Relaxed structures from a DFT study of the I2 stacking fault on (0001) in a random wurtzite Ga0.25In0.75N alloy

They can include metastable forms and reference structures, such as a clean host or a free molecule. Learned potentials proposed many of the starting structures, and made any amorphous part.

The alloy (18 Ga, 54 In and 72 N atoms), relaxed in r2SCAN:
144
Lattice="10.3629 -5.983 0 0 11.966 0 1.7271 -0.9972 16.7858" pbc="T T T"
Ga 6.976 -1.961 0.331
In 3.541 -1.95 0.327
In 10.304 -1.949 0.308
In 1.755 0.984 0.308
In 3.466 3.983 0.278
In 1.695 6.975 0.345
In 5.272 7.032 0.318
In 8.554 6.982 0.316
In 8.578 0.95 0.359
Ga 5.244 1.014 0.386
Ga 6.88 3.941 0.376
In 10.299 3.924 0.379
N 5.223 1.008 2.339
N 6.89 3.936 2.333
N 7.103 -2.05 2.37
N 1.675 0.997 2.45
N 3.369 4.07 2.429
N 3.522 -1.947 2.466
N 10.212 -1.907 2.47
N 8.749 0.888 2.524
N 10.325 3.79 2.537
N 8.488 6.987 2.483
N 1.595 7.096 2.512
N 5.326 7.112 2.47
In 10.277 -3.962 3.105
Ga 6.947 -3.942 3.1
In 5.33 -1.001 3.1
Ga 8.639 -0.981 3.147
In 3.466 2.009 3.083
In 5.192 5.033 3.064
In 3.47 7.998 3.125
In 1.707 10.925 3.123
Ga 10.298 1.933 3.199
In 6.974 1.952 3.164
In 8.602 4.928 3.155
In 1.612 5.056 3.179
N 6.931 -3.998 5.076
N 8.625 -0.856 5.16
N 10.198 1.922 5.21
N 3.478 2.03 5.237
N 5.144 4.976 5.212
N 10.318 -4.006 5.257
N 1.756 -1.015 5.263
N 5.398 -0.887 5.283
N 8.62 4.752 5.324
N 1.51 5.107 5.331
N 3.472 8.015 5.271
N 7.028 1.899 5.35
In 5.248 -2.95 5.943
In 8.599 -2.897 5.886
In 3.52 -0.001 5.935
Ga 7.015 0.012 5.945
Ga 10.239 0.062 5.9
In 1.699 3.028 5.919
In 3.392 5.986 5.945
In 6.915 5.952 5.914
In 1.636 8.913 5.903
Ga 8.612 2.886 5.972
In 5.256 2.979 5.97
In 10.341 5.93 5.955
N 10.218 0.102 7.901
N 7.052 -0.092 7.961
N 8.509 2.883 7.994
N 1.709 8.963 8.04
N 5.331 -2.939 8.122
N 8.507 -2.925 8.052
N 3.485 0.025 8.095
N 1.718 3.037 8.05
N 5.296 3.055 8.131
N 6.902 5.811 8.082
N 3.428 6.004 8.079
N 10.362 5.974 8.104
Ga 8.608 0.972 8.615
Ga 6.942 -1.965 8.701
In 10.312 -1.928 8.704
In 5.304 0.981 8.71
Ga 6.936 3.937 8.707
In 10.297 3.931 8.749
In 8.588 6.991 8.72
In 1.728 1.047 8.815
In 3.469 4.001 8.813
In 5.2 6.95 8.792
In 1.661 6.971 8.785
In 3.462 9.951 8.762
N 8.693 0.947 10.592
N 6.921 -2.03 10.677
N 6.924 3.963 10.687
N 8.633 6.964 10.845
N 10.493 -2.037 10.857
N 5.19 1.015 10.858
N 10.513 3.919 10.912
N 3.329 9.915 10.924
N 1.726 1.216 10.985
N 3.31 4.091 10.97
N 5.049 6.861 10.955
N 1.841 7.04 10.976
In 8.66 2.933 11.44
In 8.686 -2.989 11.537
In 3.428 0.019 11.547
In 6.96 -0.022 11.457
In 10.397 -0.013 11.538
In 5.135 3.054 11.535
Ga 1.747 8.942 11.549
In 5.172 8.951 11.512
In 10.383 -5.976 11.582
Ga 1.725 3.095 11.604
In 6.914 5.944 11.557
Ga 3.414 5.968 11.579
N 1.693 8.939 13.514
N 6.925 -0.03 13.598
N 8.6 2.934 13.582
N 1.711 3.177 13.613
N 3.476 5.851 13.551
N 10.243 -5.908 13.746
N 8.796 -3.052 13.699
N 5.249 -2.983 13.669
N 10.305 -0.175 13.691
N 3.42 0.029 13.691
N 5.062 3.098 13.711
N 7.086 6.071 13.721
In 1.72 6.9 14.246
Ga 10.367 -2.028 14.324
In 5.205 1.014 14.332
In 1.682 1.113 14.31
Ga 3.402 4.018 14.271
In 10.324 3.978 14.325
In 5.195 6.934 14.299
In 3.432 9.944 14.3
Ga 8.676 -4.906 14.358
In 7.027 -2.014 14.408
In 8.63 0.964 14.412
In 6.929 4.015 14.369
N 8.643 -4.772 16.333
N 10.242 -2.041 16.306
N 3.438 3.983 16.257
N 12.034 0.95 16.38
N 5.348 0.896 16.496
N 1.711 0.995 16.459
N 7.05 3.947 16.524
N 10.205 3.894 16.498
N 5.191 6.973 16.453
N 3.427 9.915 16.451
N 7.102 -1.889 16.583
N 8.529 1.063 16.57

The alloy (18 Ga, 54 In and 72 N atoms), relaxed in r2SCAN:
144
Lattice="10.3629 -5.983 0 0 11.966 0 -1.7271 -0.9972 16.7905" pbc="T T T"
In 8.554 -4.96 0.294
In 3.532 -1.96 0.335
Ga 6.952 -1.956 0.32
In 10.295 -1.942 0.307
In 1.766 0.986 0.336
In 3.48 3.96 0.291
In 1.703 6.966 0.312
In 5.269 7.01 0.334
Ga 5.229 1.01 0.376
In 8.574 0.961 0.362
Ga 6.88 3.946 0.366
In 10.32 3.942 0.366
N 7.051 -2.039 2.349
N 5.199 0.994 2.323
N 6.911 3.949 2.321
N 3.404 4.008 2.446
N 8.489 -4.916 2.453
N 3.503 -1.989 2.476
N 8.738 0.924 2.538
N 1.689 1.002 2.485
N -0.18 4.103 2.474
N 1.606 7.059 2.467
N 5.32 7.055 2.495
N 0.003 9.817 2.521
Ga 6.923 -3.929 3.082
In 5.281 -0.999 3.115
Ga 8.577 -0.968 3.117
In -0.076 2.048 3.107
In 6.926 1.966 3.145
In 1.642 5.018 3.135
In 5.207 4.973 3.129
In 8.625 4.991 3.075
Ga -0.014 7.945 3.133
In 3.458 7.951 3.132
In 1.741 -1.027 3.196
In 3.483 1.969 3.186
N 6.867 -3.965 5.055
N 8.403 -0.871 5.112
N 0.009 8.009 5.099
N 8.662 4.991 5.222
N 5.196 -0.849 5.3
N 6.76 1.938 5.329
N -0.001 2.035 5.258
N 5.193 4.743 5.305
N 1.672 4.958 5.266
N 3.472 7.906 5.282
N 1.923 -0.907 5.36
N 3.583 1.888 5.373
In 8.578 -2.914 5.845
In 5.172 -2.923 5.912
Ga 6.822 0.063 5.922
In 8.59 2.959 5.886
In -0.107 5.997 5.864
In 6.889 5.986 5.882
In 0.046 0.014 5.962
Ga 3.558 0.003 5.993
Ga 5.163 2.888 6.005
In 1.792 2.953 5.987
In 3.466 5.872 5.979
In 1.751 8.982 5.969
N 6.801 0.1 7.92
N 8.609 -2.924 7.988
N 3.601 -0.093 7.999
N 5.059 2.887 8.02
N 8.645 3 8.024
N -0.042 6.017 8.012
N 6.91 6.002 8.041
N 5.07 -2.934 8.075
N 0.023 0.038 8.116
N 1.838 3.049 8.148
N 3.452 5.782 8.134
N 1.863 9.018 8.144
Ga 5.172 0.968 8.625
Ga 3.49 -1.978 8.707
In 6.861 -1.922 8.72
In 1.85 0.979 8.73
Ga 3.48 3.916 8.743
In 6.859 3.955 8.718
In 5.136 6.981 8.727
In 8.627 -4.907 8.793
In 8.585 1.011 8.788
In 0.002 4.015 8.778
In 1.735 6.932 8.781
In 0.015 9.968 8.785
N 5.247 0.944 10.6
N 3.468 -2.037 10.681
N 3.469 3.948 10.713
N 7.04 -2.037 10.867
N 1.736 1.011 10.872
N 7.066 3.928 10.889
N -0.152 4.095 10.946
N 1.589 6.852 10.946
N 5.184 6.958 10.851
N -0.124 9.918 10.938
N 8.629 -4.758 10.967
N 8.755 1.062 10.977
In 5.22 2.933 11.441
In 5.232 -2.994 11.54
In -0.035 0.025 11.542
In 3.51 -0.026 11.457
In 6.95 -0.011 11.542
In 1.669 3.053 11.533
In 1.717 8.943 11.508
Ga 8.634 -2.885 11.605
Ga 8.655 2.964 11.551
In 3.458 5.939 11.551
Ga -0.041 5.965 11.581
In 6.935 5.992 11.59
N 8.6 2.959 13.515
N 8.62 -2.806 13.616
N 3.472 -0.03 13.598
N 5.154 2.934 13.584
N 0.021 5.846 13.555
N 5.339 -3.052 13.702
N 6.853 -0.173 13.695
N -0.039 0.032 13.683
N 1.605 3.097 13.707
N 3.632 6.067 13.713
N 1.792 8.978 13.662
N 6.792 6.063 13.754
In 8.629 0.921 14.248
In 8.596 -4.867 14.32
Ga 6.91 -2.026 14.327
In 1.747 1.012 14.326
Ga -0.049 4.012 14.278
In 6.871 3.981 14.332
In 1.747 6.932 14.298
In -0.018 9.95 14.294
In 3.565 -2.016 14.405
In 5.175 0.964 14.415
In 3.473 4.011 14.362
Ga 5.214 7.059 14.357
N 5.17 -4.772 16.333
N 6.777 -2.035 16.312
N -0.007 3.964 16.265
N 8.58 0.958 16.385
N -0.013 9.929 16.443
N 8.635 -4.983 16.47
N 1.889 0.889 16.483
N 3.593 3.939 16.515
N 6.756 3.905 16.506
N 1.748 6.967 16.45
N 3.63 -1.89 16.577
N 5.067 1.063 16.573

The alloy (18 Ga, 54 In and 72 N atoms), relaxed in r2SCAN:
144
Lattice="10.3629 -5.983 0 0 11.966 0 0 1.9943 16.791" pbc="T T T"
In 3.522 -1.961 0.3
Ga 6.965 -1.982 0.323
In 10.313 -1.95 0.284
In 1.774 0.991 0.321
In 3.491 3.981 0.291
In 1.683 6.974 0.335
In 5.268 7.015 0.345
In 8.555 6.99 0.313
In 8.57 0.95 0.357
Ga 5.241 1.01 0.384
In 10.29 3.944 0.373
Ga 6.877 3.958 0.366
N 5.226 0.985 2.34
N 6.893 3.97 2.314
N 7.08 -2.098 2.36
N 10.233 -1.899 2.439
N 3.43 4.063 2.444
N 3.477 9.985 2.43
N 8.723 0.887 2.531
N 1.725 1.019 2.469
N 10.301 3.842 2.53
N 8.507 7.014 2.478
N 1.554 7.089 2.503
N 5.312 7.078 2.506
In 5.29 -1.048 3.05
In 10.31 -3.945 3.089
Ga 8.621 -1.022 3.087
In 3.514 2.018 3.145
In 6.954 1.993 3.134
In 1.654 5.038 3.144
In 3.433 7.974 3.112
Ga 6.941 7.971 3.135
In 1.708 10.94 3.131
Ga 10.27 1.979 3.164
In 5.226 5.014 3.174
In 8.575 4.976 3.174
N 8.579 -1.019 5.057
N 6.911 7.761 5.143
N 5.224 -1.048 5.215
N 0.032 1.992 5.234
N 10.137 2.112 5.154
N 3.403 7.947 5.25
N 3.67 2.097 5.321
N 6.915 2.149 5.31
N 1.724 5.015 5.284
N 1.746 11.006 5.276
N 5.305 4.893 5.36
N 8.48 4.933 5.351
In 10.286 0.051 5.849
In 8.598 -3.024 5.868
In 6.911 0.068 5.909
Ga 8.548 3.054 5.935
In 10.301 5.956 5.935
In 5.206 8.879 5.915
In 1.631 8.961 5.907
In 3.525 0.026 5.973
In 1.785 2.985 5.961
Ga 5.286 3.012 5.992
In 3.515 5.949 5.993
Ga 6.88 5.91 5.963
N 8.524 3.091 7.929
N 8.624 -2.987 8.029
N 10.327 0.052 7.992
N 5.326 2.906 7.997
N 6.779 5.899 7.988
N 1.687 8.989 8.049
N 3.608 0.048 8.148
N 6.798 0.06 8.07
N 1.755 3.016 8.116
N 10.361 5.991 8.067
N 5.181 8.778 8.083
N 3.561 6.039 8.151
Ga 6.896 3.973 8.614
In 6.858 -1.994 8.714
Ga 5.225 1.021 8.713
In 8.588 1.067 8.725
In 3.574 3.97 8.734
Ga 5.202 6.92 8.723
In 8.574 6.945 8.733
In 10.348 -1.935 8.784
In 1.75 0.982 8.791
In 10.312 3.995 8.801
In 1.72 6.987 8.791
In 3.47 9.922 8.772
N 6.973 3.947 10.591
N 5.2 0.961 10.688
N 5.195 6.952 10.697
N 6.909 -2.013 10.839
N 1.608 0.944 10.947
N 8.767 0.958 10.872
N 3.464 4.006 10.876
N 8.789 6.923 10.9
N 3.319 9.848 10.941
N 10.357 -1.768 10.96
N 1.575 7.084 10.955
N 0.118 10.037 10.986
In 6.94 5.931 11.44
In 3.45 -0.031 11.516
In 6.961 -0.003 11.541
In 1.694 3.019 11.545
In 5.24 2.973 11.46
In 8.672 2.985 11.544
In 3.401 6.05 11.531
In 5.185 8.936 11.55
In 8.66 -2.978 11.584
Ga 10.361 0.104 11.607
Ga 1.688 8.959 11.578
Ga 0.02 11.94 11.552
N 10.324 5.95 13.515
N 10.349 0.183 13.619
N 5.201 2.962 13.602
N 6.876 5.925 13.58
N 1.747 8.84 13.552
N 8.517 -2.911 13.745
N 7.068 -0.064 13.704
N 3.52 0.003 13.675
N 8.578 2.817 13.697
N 1.693 3.027 13.688
N 3.335 6.091 13.706
N 5.359 9.064 13.71
In 10.355 3.913 14.249
In 10.32 -1.881 14.319
In 1.703 0.976 14.293
Ga 8.638 0.963 14.327
In 3.479 4.008 14.33
Ga 1.681 7.008 14.275
In 8.594 6.975 14.324
In 3.471 9.918 14.304
Ga 6.943 -1.919 14.359
In 5.299 0.977 14.409
In 6.903 3.959 14.419
In 5.201 7.009 14.36
N 6.903 -1.796 16.334
N 8.508 0.945 16.312
N 1.728 6.969 16.262
N 10.298 3.952 16.386
N 1.692 12.919 16.445
N 10.357 -2.004 16.467
N 3.628 3.891 16.492
N 5.325 6.943 16.507
N 8.473 6.899 16.491
N 3.466 9.947 16.458
N 5.368 1.096 16.588
N 6.798 4.061 16.578

The alloy (18 Ga, 54 In and 72 N atoms), relaxed in r2SCAN:
144
Lattice="10.3629 -5.983 0 0 11.966 0 -1.7271 0.9972 16.788" pbc="T T T"
In 3.531 -1.952 0.321
Ga 6.964 -1.955 0.328
In 10.306 -1.946 0.307
In 1.76 0.99 0.324
In 8.563 0.958 0.348
In 3.484 3.974 0.283
In 1.696 6.971 0.337
In 5.267 7.025 0.336
In 8.553 6.99 0.319
Ga 5.241 1.02 0.363
Ga 6.878 3.941 0.354
In 10.288 3.927 0.39
N 5.224 1.015 2.307
N 6.897 3.93 2.299
N 7.077 -2.029 2.367
N 3.431 4.039 2.436
N 3.491 -1.955 2.46
N 8.723 0.905 2.512
N 1.69 1.006 2.472
N -0.135 4.088 2.471
N 8.488 7.018 2.49
N 1.598 7.071 2.502
N 5.318 7.099 2.498
N -0.069 9.778 2.554
Ga 6.935 -3.915 3.097
In 5.281 -0.974 3.083
Ga 8.639 -0.968 3.113
In -0.074 2.035 3.116
In 3.495 1.987 3.128
In 5.238 5.012 3.104
In 8.559 4.954 3.149
In 3.453 7.996 3.134
In 1.681 10.923 3.126
In 6.942 1.969 3.172
In 1.673 5.021 3.154
Ga -0.062 7.895 3.169
N 6.897 -3.924 5.065
N 8.624 -0.83 5.095
N -0.147 7.857 5.15
N 5.197 -0.781 5.257
N 3.614 1.933 5.288
N -0.005 1.991 5.267
N 5.351 4.889 5.261
N 8.446 4.869 5.316
N 1.781 4.955 5.285
N 3.455 8.01 5.281
N 1.659 10.948 5.259
N 6.894 1.978 5.371
In 6.923 -1.918 5.845
In 3.479 -1.904 5.944
Ga 8.587 1.006 5.851
In -0.052 4.041 5.911
In 5.215 6.949 5.903
In 8.577 6.953 5.899
In -0.085 9.888 5.896
In 1.777 0.999 5.956
Ga 5.215 1.047 5.973
Ga 6.879 3.886 5.971
In 3.551 3.972 5.981
In 1.692 6.986 5.955
N 8.643 0.981 7.831
N 6.893 -1.996 7.986
N 5.059 1.08 7.985
N 6.783 3.861 7.954
N -0.005 9.923 8.045
N 3.45 -1.823 8.107
N 1.854 0.948 8.125
N 0.016 3.992 8.06
N 3.603 4.059 8.15
N 1.866 6.9 8.119
N 5.074 6.896 8.077
N 8.605 6.98 8.059
Ga 3.491 0.042 8.712
In 6.869 0.042 8.658
In 1.804 3.018 8.739
Ga 5.171 2.966 8.665
In 8.597 2.956 8.738
In 6.874 5.891 8.731
Ga 3.483 5.95 8.738
In 5.148 8.96 8.703
In 8.619 -2.957 8.802
In -0.01 6.017 8.759
In 1.761 8.96 8.789
In 0.019 11.95 8.751
N 5.25 2.933 10.63
N 3.487 -0.044 10.688
N 3.45 5.963 10.713
N 7.048 -0.053 10.822
N 5.195 8.938 10.834
N 1.714 3.024 10.886
N 8.758 3.045 10.943
N 7.068 5.898 10.899
N -0.162 6.101 10.93
N -0.119 11.912 10.919
N 8.626 -2.78 10.975
N 1.598 8.864 10.956
In 5.202 4.931 11.439
In 5.249 -1.011 11.531
In 3.494 1.973 11.452
In 6.961 1.968 11.528
Ga 8.665 4.943 11.541
In 1.654 5.066 11.544
In 1.723 10.951 11.522
In 6.934 -3.999 11.592
Ga 8.633 -0.897 11.591
In -0.039 2.01 11.561
In 3.462 7.947 11.564
Ga -0.038 7.968 11.572
N 8.603 4.944 13.507
N 0.02 7.843 13.547
N 8.622 -0.814 13.606
N 3.463 1.963 13.593
N 5.147 4.936 13.58
N 5.345 -1.061 13.696
N 1.788 -0.987 13.677
N 6.858 1.814 13.684
N -0.044 2.02 13.701
N 1.601 5.097 13.714
N 3.631 8.072 13.724
N 6.788 -3.915 13.753
In 8.628 2.909 14.25
In 8.588 -2.874 14.32
Ga 6.914 -0.036 14.324
In 1.745 3.009 14.325
Ga -0.053 6.012 14.277
In 6.873 5.969 14.326
In 1.74 8.928 14.302
In -0.029 11.937 14.311
Ga 5.219 -2.913 14.366
In 3.573 -0.021 14.4
In 5.176 2.957 14.388
In 3.473 6.014 14.363
N 5.181 -2.778 16.343
N 6.785 -0.046 16.308
N -0.008 5.97 16.264
N 8.578 2.947 16.385
N 8.622 -2.992 16.469
N 1.888 2.89 16.483
N 5.069 3.061 16.542
N 3.597 5.947 16.513
N 6.751 5.897 16.496
N 1.738 8.964 16.455
N -0.038 11.914 16.463
N 3.638 0.105 16.575

The alloy (18 Ga, 54 In and 72 N atoms), relaxed in r2SCAN:
144
Lattice="10.3629 -5.983 0 0 11.966 0 0 -1.9943 16.7862" pbc="T T T"
In 8.552 -4.975 0.322
In 3.533 -1.95 0.32
Ga 6.963 -1.955 0.323
In 10.305 -1.944 0.303
In 1.765 0.986 0.333
In 8.565 0.955 0.346
In 3.489 3.971 0.292
In 1.692 6.969 0.34
In 5.271 7.022 0.342
Ga 5.244 1.015 0.365
Ga 6.876 3.943 0.356
In 10.293 3.927 0.393
N 5.233 1.005 2.308
N 6.891 3.936 2.3
N 7.078 -2.027 2.358
N 3.439 4.032 2.448
N 8.485 -4.946 2.491
N 3.498 -1.955 2.46
N 10.225 -1.89 2.468
N 8.723 0.897 2.51
N 1.699 0.996 2.483
N 1.586 7.067 2.508
N 5.326 7.1 2.501
N 10.3 3.794 2.558
Ga 6.938 -3.899 3.098
In 10.292 -3.945 3.095
In 1.692 -1.053 3.146
In 5.288 -0.982 3.095
Ga 8.63 -0.975 3.121
In 3.509 1.975 3.134
In 5.239 5.019 3.123
In 8.563 4.953 3.139
In 3.45 7.991 3.113
Ga 10.286 1.911 3.176
In 6.95 1.972 3.161
In 1.675 5.014 3.152
N 6.905 -3.888 5.065
N 8.603 -0.843 5.108
N 10.359 -3.985 5.237
N 10.177 1.883 5.163
N 1.686 -1.038 5.289
N 5.204 -0.789 5.267
N 3.645 1.905 5.296
N 6.913 1.996 5.348
N 1.783 4.946 5.286
N 5.343 4.917 5.288
N 8.446 4.872 5.3
N 3.44 7.988 5.251
In 8.582 -5.01 5.86
In 6.909 -1.911 5.925
In 10.308 -1.945 5.906
In 1.771 1.007 5.925
Ga 8.561 0.985 5.871
In 10.275 3.92 5.91
In 1.662 6.991 5.913
In 5.221 6.997 5.9
In 3.51 -1.951 5.958
Ga 5.277 1.044 5.969
In 3.55 3.943 5.971
Ga 6.879 3.899 5.962
N 8.513 0.877 7.878
N 6.785 3.89 7.945
N 8.592 -4.981 8.005
N 5.334 1.067 7.974
N 3.592 -2.042 8.127
N 10.336 -1.981 8.052
N 6.778 -1.92 8.105
N 1.766 1.004 8.075
N 3.6 3.904 8.131
N 10.336 3.985 8.068
N 1.709 6.973 8.058
N 5.176 7.14 8.071
Ga 6.894 0.001 8.624
Ga 5.204 -2.973 8.732
In 3.57 0.037 8.71
Ga 5.22 2.939 8.678
In 8.581 2.912 8.685
In 6.858 5.93 8.672
In 10.347 -5.938 8.78
In 8.573 -2.976 8.755
In 10.308 0.026 8.784
In 1.731 3.023 8.798
In 3.472 5.973 8.771
In 1.752 8.99 8.776
N 6.973 -0.035 10.598
N 5.2 -3.056 10.704
N 5.19 2.955 10.662
N 6.913 5.923 10.808
N 8.757 -3.056 10.898
N 3.463 0.036 10.86
N 8.791 2.913 10.864
N 3.316 5.868 10.943
N 1.608 8.933 10.939
N 10.356 -5.765 10.963
N 1.573 3.104 10.964
N 0.114 6.056 10.978
In 5.233 -1.025 11.437
In 6.936 1.948 11.434
In 6.957 -4.033 11.544
In 8.674 -1.015 11.531
In 3.399 2.071 11.538
In 5.178 4.938 11.541
In 3.436 7.948 11.535
Ga 0.022 7.954 11.549
In 1.701 -0.961 11.552
Ga 0 2.091 11.615
Ga 1.684 4.977 11.582
In 8.666 4.977 11.576
N 10.324 1.965 13.513
N 10.353 -3.81 13.624
N 5.195 -1.029 13.582
N 6.875 1.946 13.575
N 1.747 4.853 13.557
N 7.067 -4.061 13.704
N 8.582 -1.174 13.687
N 1.69 -0.964 13.694
N 3.336 2.104 13.71
N 5.357 5.076 13.705
N 8.517 5.06 13.741
N 3.511 7.982 13.687
In 10.353 -0.075 14.246
In 10.317 -5.871 14.325
Ga 8.64 -3.028 14.319
In 3.479 0.018 14.325
Ga 1.68 3.019 14.28
In 8.596 2.983 14.331
In 3.47 5.931 14.309
In 1.697 8.953 14.308
In 5.298 -3.011 14.396
In 6.901 -0.032 14.389
In 5.201 3.023 14.362
Ga 6.944 6.055 14.361
N 6.907 -5.773 16.338
N 8.512 -3.039 16.303
N 1.726 2.975 16.268
N 10.305 -0.042 16.384
N 10.353 -5.988 16.476
N 3.619 -0.104 16.485
N 6.797 0.07 16.543
N 8.479 2.905 16.501
N 5.324 2.956 16.511
N 3.467 5.969 16.463
N 1.691 8.924 16.461
N 5.366 -2.886 16.569

The alloy (18 Ga, 54 In and 72 N atoms), relaxed in r2SCAN:
144
Lattice="10.3629 -5.983 0 0 11.966 0 1.7271 0.9972 16.7863" pbc="T T T"
In 3.529 -1.954 0.331
Ga 6.965 -1.955 0.327
In 10.302 -1.944 0.308
In 1.762 0.988 0.339
In 8.563 0.959 0.343
In 3.49 3.97 0.297
In 1.695 6.973 0.336
In 5.272 7.021 0.342
In 8.552 6.993 0.31
Ga 5.244 1.019 0.369
Ga 6.878 3.941 0.351
In 10.295 3.927 0.381
N 5.235 1.014 2.312
N 6.901 3.935 2.294
N 7.084 -2.026 2.364
N 10.22 -1.89 2.474
N 8.721 0.908 2.507
N 1.693 1 2.491
N 10.304 3.793 2.542
N 3.443 4.032 2.453
N 8.487 7.024 2.477
N 1.594 7.077 2.505
N 5.334 7.095 2.504
N 3.489 10.004 2.471
In 10.283 -3.947 3.109
In 5.288 -0.982 3.074
Ga 8.632 -0.957 3.124
In 3.506 1.974 3.139
In 1.673 5.023 3.136
In 5.252 5.011 3.121
In 8.575 4.96 3.121
In 3.464 7.982 3.129
Ga 6.946 8.063 3.103
In 1.68 10.914 3.149
Ga 10.29 1.916 3.17
In 6.951 1.981 3.176
N 8.608 -0.804 5.113
N 6.919 8.072 5.075
N 5.199 -0.798 5.236
N 10.185 1.883 5.154
N 10.338 -3.99 5.257
N 3.636 1.903 5.305
N 5.366 4.884 5.286
N 8.479 4.884 5.27
N 1.773 4.963 5.263
N 3.48 7.968 5.274
N 1.662 10.933 5.293
N 6.906 2.017 5.372
In 6.918 -1.895 5.888
In 10.305 -1.936 5.882
In 1.761 1.012 5.938
Ga 8.559 1.029 5.892
In 10.269 3.9 5.929
In 3.534 3.96 5.937
In 5.261 6.949 5.915
In 8.573 6.938 5.906
In 1.673 7.002 5.914
In 3.497 10.02 5.923
Ga 5.268 1.022 5.956
Ga 6.936 3.933 5.98
N 5.315 0.943 7.946
N 8.504 1.068 7.925
N 10.313 -1.968 8.023
N 7.048 4.037 7.98
N 6.899 -1.844 8.052
N 1.715 1.025 8.094
N 10.237 3.872 8.093
N 3.493 3.994 8.083
N 5.343 6.89 8.088
N 8.508 6.893 8.076
N 1.714 7.005 8.057
N 3.47 9.962 8.069
Ga 6.927 0.033 8.634
Ga 8.597 2.958 8.637
In 8.583 -3.013 8.708
In 3.507 0.026 8.744
In 10.28 0.056 8.719
In 5.284 2.988 8.68
Ga 6.935 5.909 8.698
In 1.704 3.066 8.802
In 10.333 5.934 8.751
In 3.471 6.016 8.787
In 5.218 8.945 8.775
In 1.716 8.999 8.827
N 6.914 -0.056 10.625
N 8.667 2.915 10.611
N 6.896 5.922 10.68
N 8.627 -3.038 10.838
N 5.169 2.999 10.832
N 10.471 -0.054 10.872
N 3.342 -0.046 10.914
N 10.517 5.911 10.919
N 5.05 8.844 10.945
N 1.707 3.215 10.979
N 3.298 6.091 10.957
N 1.852 9.043 11.012
In 6.93 1.947 11.442
In 8.656 4.916 11.428
In 5.17 -1.033 11.508
In 8.666 -1.018 11.531
In 3.409 2.019 11.549
In 10.397 1.978 11.531
In 5.108 5.033 11.536
In 10.38 -3.986 11.6
Ga 1.715 5.092 11.606
In 6.905 7.909 11.551
Ga 3.419 7.958 11.594
Ga 1.759 10.947 11.561
N 1.699 10.941 13.522
N 6.911 1.955 13.585
N 8.6 4.932 13.571
N 1.712 5.17 13.619
N 3.481 7.839 13.565
N 8.787 -1.062 13.696
N 5.245 -0.993 13.665
N 10.308 1.819 13.687
N 3.414 2.025 13.69
N 5.057 5.085 13.709
N 7.084 8.061 13.712
N 10.242 -3.909 13.76
In 1.72 8.896 14.242
In 3.435 -0.022 14.309
Ga 10.363 -0.034 14.319
In 5.199 3.004 14.333
In 1.683 3.109 14.324
Ga 3.406 6.007 14.284
In 10.322 5.972 14.323
In 5.201 8.925 14.306
Ga 8.667 -2.914 14.361
In 7.02 -0.023 14.407
In 8.622 2.955 14.384
In 6.925 6.006 14.361
N 8.631 -2.777 16.338
N 10.237 -0.046 16.303
N 3.452 5.965 16.273
N 12.033 2.946 16.379
N 5.343 2.887 16.491
N 1.72 2.991 16.474
N 8.521 3.061 16.538
N 7.05 5.945 16.51
N 10.206 5.897 16.494
N 5.198 8.963 16.461
N 3.423 11.918 16.461
N 7.09 0.105 16.581
